Relaxed structures: R-3 ZnTiO3(0001) on P63/mmc WS2(0001)

3 cells of ZnTiO3(0001) on 7 of WS2(0001), with [01-10] along [5-4-10]; the film is strained by −4.6% and −4.6% in the plane and +4.3% along its normal. The learned potential PET-MAD placed the film on the substrate, for up to three pairs of terminations. DFT then relaxed up to 6 Å on each side of the interface, with the rest of the substrate held and the rest of the film rigid, and the same atoms of each slab alone.

The interface (72 O, 56 S, 24 Ti, 28 W and 24 Zn atoms), relaxed in r2SCAN+rVV10:
204
Lattice="-1.5837 8.2292 0 -6.3348 -5.4861 0 0 0 56" pbc="T T F"
S -6.334 -1.83 7.142
S -3.166 -1.83 7.142
S -4.75 0.913 7.142
S -1.583 0.913 7.142
S -6.334 3.656 7.142
S -3.166 3.656 7.142
S -1.583 6.4 7.142
W -6.335 -3.659 8.704
W -4.752 -0.916 8.704
W -1.584 -0.916 8.704
W -6.335 1.827 8.704
W -3.168 1.827 8.704
W -4.752 4.57 8.704
W -1.584 4.57 8.704
S -6.335 -1.829 10.266
S -3.167 -1.829 10.266
S -4.751 0.914 10.266
S -1.584 0.914 10.266
S -6.335 3.657 10.266
S -3.167 3.657 10.266
S -1.584 6.4 10.266
S -6.335 -3.657 13.319
S -4.751 -0.914 13.319
S -1.584 -0.914 13.319
S -6.335 1.829 13.319
S -3.167 1.829 13.319
S -4.751 4.572 13.319
S -1.584 4.572 13.319
W -6.335 -1.829 14.881
W -3.167 -1.829 14.881
W -4.751 0.914 14.881
W -1.584 0.914 14.881
W -6.335 3.657 14.881
W -3.167 3.657 14.881
W -1.584 6.401 14.881
S -6.335 -3.657 16.442
S -4.751 -0.914 16.442
S -1.584 -0.914 16.442
S -6.335 1.829 16.442
S -3.167 1.829 16.442
S -4.751 4.572 16.442
S -1.584 4.572 16.442
S -6.335 -1.829 19.529
S -3.167 -1.829 19.529
S -4.751 0.914 19.529
S -1.584 0.914 19.529
S -6.335 3.657 19.529
S -3.167 3.657 19.529
S -1.584 6.401 19.529
W -6.335 -3.657 21.09
W -4.751 -0.914 21.09
W -1.584 -0.914 21.09
W -6.335 1.829 21.09
W -3.167 1.829 21.09
W -4.751 4.572 21.09
W -1.584 4.572 21.09
S -6.335 -1.829 22.652
S -3.167 -1.829 22.652
S -4.751 0.914 22.652
S -1.584 0.914 22.652
S -6.335 3.657 22.652
S -3.167 3.657 22.652
S -1.584 6.401 22.652
S -1.588 -0.911 25.738
S -6.339 1.843 25.739
S -3.168 1.838 25.723
S -1.576 4.581 25.738
S -6.331 -3.649 25.753
S -4.756 -0.908 25.751
S -4.754 4.585 25.753
W -6.346 -1.817 27.316
W -3.162 -1.812 27.316
W -4.752 0.934 27.294
W -1.596 0.917 27.293
W -6.333 3.655 27.318
W -3.157 3.66 27.293
W -1.585 6.408 27.306
S -6.349 -3.668 28.864
S -4.764 -0.884 28.865
S -1.578 -0.896 28.873
S -6.333 1.826 28.874
S -3.168 1.839 28.865
S -4.726 4.581 28.863
S -1.595 4.583 28.873
Zn -5.27 0.038 31.315
Zn -0.545 1 31.305
Zn -3.742 4.606 31.306
O -7.034 -0.218 31.824
O -2.306 0.672 31.784
O -4.67 1.728 31.783
O -7.365 2.342 31.824
O -2.578 3.245 31.785
O -3.081 6.257 31.829
O -6.232 -2.839 31.858
O -4.166 -1.348 31.86
O -5.493 4.347 31.86
Ti -2.646 -0.864 32.728
Ti -5.837 2.787 32.727
Ti -1.075 3.72 32.728
Ti -3.187 1.883 33.149
Ti -4.768 -2.691 33.222
Ti -1.603 6.451 33.174
O -5.178 -4.263 34.12
O -3.204 -2.257 34.121
O -5.927 -1.551 34.119
O -1.163 -0.637 34.091
O -3.594 0.327 34.075
O -6.377 1.389 34.089
O -1.634 2.305 34.074
O -4.328 3.013 34.075
O -2.016 4.891 34.092
Zn -5.289 0.06 35.067
Zn -0.557 0.971 35.067
Zn -3.712 4.614 35.067
Zn -2.657 -0.864 35.662
Zn -5.829 2.797 35.661
Zn -1.072 3.713 35.662
O -6.326 -3.134 36.618
O -4.376 -1.118 36.62
O -6.775 -0.158 36.617
O -2.023 0.756 36.617
O -4.742 1.438 36.618
O -7.543 2.539 36.62
O -2.792 3.454 36.62
O -5.191 4.414 36.617
O -3.158 6.01 36.618
Ti -4.769 -2.689 37.493
Ti -3.186 1.882 37.493
Ti -1.602 6.454 37.493
Ti -5.297 0.054 38.028
Ti -0.546 0.968 38.028
Ti -3.714 4.626 38.028
O -5.325 -4.073 38.903
O -3.294 -2.479 38.904
O -5.691 -1.516 38.902
O -0.94 -0.602 38.902
O -3.741 0.499 38.903
O -6.461 1.179 38.904
O -1.71 2.093 38.904
O -4.107 3.055 38.902
O -2.157 5.071 38.903
Zn -2.658 -0.861 39.859
Zn -5.826 2.797 39.859
Zn -1.075 3.711 39.859
Zn -4.77 -2.69 40.468
Zn -3.186 1.882 40.468
Zn -1.603 6.454 40.468
O -6.487 -2.947 41.425
O -4.135 -1.073 41.422
O -6.853 -0.39 41.423
O -2.102 0.524 41.423
O -4.904 1.625 41.425
O -7.303 2.585 41.422
O -2.551 3.499 41.422
O -5.27 4.181 41.423
O -3.32 6.197 41.425
Ti -5.297 0.054 42.298
Ti -0.546 0.968 42.298
Ti -3.714 4.625 42.298
Ti -2.658 -0.861 42.833
Ti -5.825 2.797 42.833
Ti -1.074 3.711 42.833
O -5.406 -4.308 43.709
O -3.051 -2.431 43.707
O -5.853 -1.33 43.708
O -1.102 -0.416 43.708
O -3.822 0.264 43.709
O -6.219 1.227 43.707
O -1.468 2.141 43.707
O -4.269 3.242 43.708
O -2.238 4.836 43.709
Zn -4.769 -2.69 44.675
Zn -3.186 1.882 44.675
Zn -1.602 6.454 44.675
Zn -5.296 0.053 45.254
Zn -0.545 0.967 45.254
Zn -3.712 4.625 45.254
O -6.26 -2.916 46.23
O -4.216 -1.285 46.23
O -6.993 -0.213 46.233
O -2.241 0.701 46.233
O -4.676 1.656 46.23
O -7.384 2.372 46.23
O -2.633 3.287 46.23
O -5.409 4.359 46.233
O -3.093 6.228 46.23
Ti -2.657 -0.862 47.145
Ti -5.824 2.795 47.145
Ti -1.073 3.71 47.145
Ti -4.768 -2.692 47.605
Ti -3.184 1.88 47.605
Ti -1.6 6.452 47.605
O -5.107 -4.239 48.512
O -3.259 -2.21 48.512
O -5.94 -1.627 48.515
O -1.189 -0.713 48.515
O -3.523 0.333 48.512
O -6.426 1.447 48.512
O -1.675 2.361 48.512
O -4.356 2.945 48.515
O -1.939 4.905 48.512
Zn -5.298 0.05 48.889
Zn -0.546 0.965 48.889
Zn -3.714 4.622 48.889

The strained slab of R-3 ZnTiO3(0001) alone (72 O, 24 Ti and 24 Zn atoms), relaxed in r2SCAN+rVV10:
120
Lattice="-1.5837 8.2292 0 -6.3348 -5.4861 0 0 0 30.72" pbc="T T F"
Zn -5.301 0.057 6.63
Zn -0.549 0.971 6.63
Zn -3.717 4.629 6.63
O -6.24 -2.84 7.009
O -4.172 -1.338 7.009
O -7.073 -0.223 7.008
O -2.322 0.691 7.008
O -4.657 1.732 7.009
O -7.339 2.319 7.009
O -2.588 3.234 7.009
O -5.489 4.348 7.008
O -3.073 6.304 7.009
Ti -2.661 -0.857 7.911
Ti -5.828 2.8 7.911
Ti -1.077 3.714 7.911
Ti -4.772 -2.686 8.379
Ti -3.189 1.886 8.379
Ti -1.605 6.457 8.379
O -5.187 -4.252 9.286
O -3.209 -2.263 9.286
O -5.921 -1.544 9.286
O -1.169 -0.63 9.286
O -3.603 0.32 9.286
O -6.377 1.395 9.286
O -1.626 2.309 9.286
O -4.337 3.027 9.286
O -2.02 4.892 9.286
Zn -5.3 0.057 10.27
Zn -0.549 0.972 10.27
Zn -3.716 4.629 10.27
Zn -2.66 -0.857 10.851
Zn -5.828 2.801 10.851
Zn -1.077 3.715 10.851
O -6.328 -3.129 11.815
O -4.378 -1.114 11.817
O -6.777 -0.154 11.814
O -2.026 0.761 11.814
O -4.744 1.443 11.815
O -7.545 2.544 11.817
O -2.794 3.458 11.817
O -5.193 4.418 11.814
O -3.16 6.014 11.815
Ti -4.772 -2.685 12.69
Ti -3.188 1.887 12.69
Ti -1.604 6.459 12.69
Ti -5.3 0.058 13.225
Ti -0.548 0.973 13.225
Ti -3.716 4.63 13.225
O -5.327 -4.069 14.1
O -3.296 -2.474 14.101
O -5.693 -1.512 14.099
O -0.942 -0.598 14.099
O -3.743 0.503 14.1
O -6.464 1.183 14.101
O -1.712 2.097 14.101
O -4.109 3.06 14.099
O -2.16 5.075 14.1
Zn -2.66 -0.856 15.056
Zn -5.828 2.801 15.056
Zn -1.077 3.715 15.056
Zn -4.772 -2.685 15.665
Zn -3.188 1.886 15.665
Zn -1.605 6.458 15.665
O -6.489 -2.943 16.622
O -4.137 -1.068 16.619
O -6.856 -0.386 16.62
O -2.104 0.528 16.62
O -4.906 1.629 16.622
O -7.305 2.589 16.619
O -2.554 3.504 16.619
O -5.272 4.186 16.62
O -3.322 6.201 16.622
Ti -5.3 0.058 17.495
Ti -0.548 0.972 17.495
Ti -3.716 4.63 17.495
Ti -2.66 -0.856 18.03
Ti -5.827 2.801 18.03
Ti -1.076 3.716 18.03
O -5.408 -4.303 18.906
O -3.054 -2.426 18.904
O -5.855 -1.326 18.905
O -1.104 -0.411 18.905
O -3.824 0.269 18.906
O -6.221 1.231 18.904
O -1.47 2.145 18.904
O -4.271 3.246 18.905
O -2.24 4.84 18.906
Zn -4.772 -2.685 19.872
Zn -3.188 1.886 19.872
Zn -1.604 6.458 19.872
Zn -5.298 0.057 20.452
Zn -0.547 0.972 20.452
Zn -3.715 4.629 20.452
O -6.262 -2.911 21.427
O -4.219 -1.281 21.427
O -6.995 -0.209 21.43
O -2.244 0.706 21.43
O -4.679 1.66 21.427
O -7.386 2.377 21.427
O -2.635 3.291 21.427
O -5.411 4.363 21.43
O -3.095 6.232 21.427
Ti -2.659 -0.858 22.342
Ti -5.827 2.8 22.342
Ti -1.075 3.714 22.342
Ti -4.77 -2.687 22.802
Ti -3.186 1.885 22.802
Ti -1.603 6.456 22.802
O -5.109 -4.234 23.709
O -3.261 -2.206 23.709
O -5.942 -1.623 23.712
O -1.191 -0.708 23.712
O -3.525 0.338 23.709
O -6.428 1.451 23.709
O -1.677 2.366 23.709
O -4.358 2.949 23.712
O -1.942 4.909 23.709
Zn -5.3 0.055 24.086
Zn -0.549 0.969 24.086
Zn -3.716 4.627 24.086
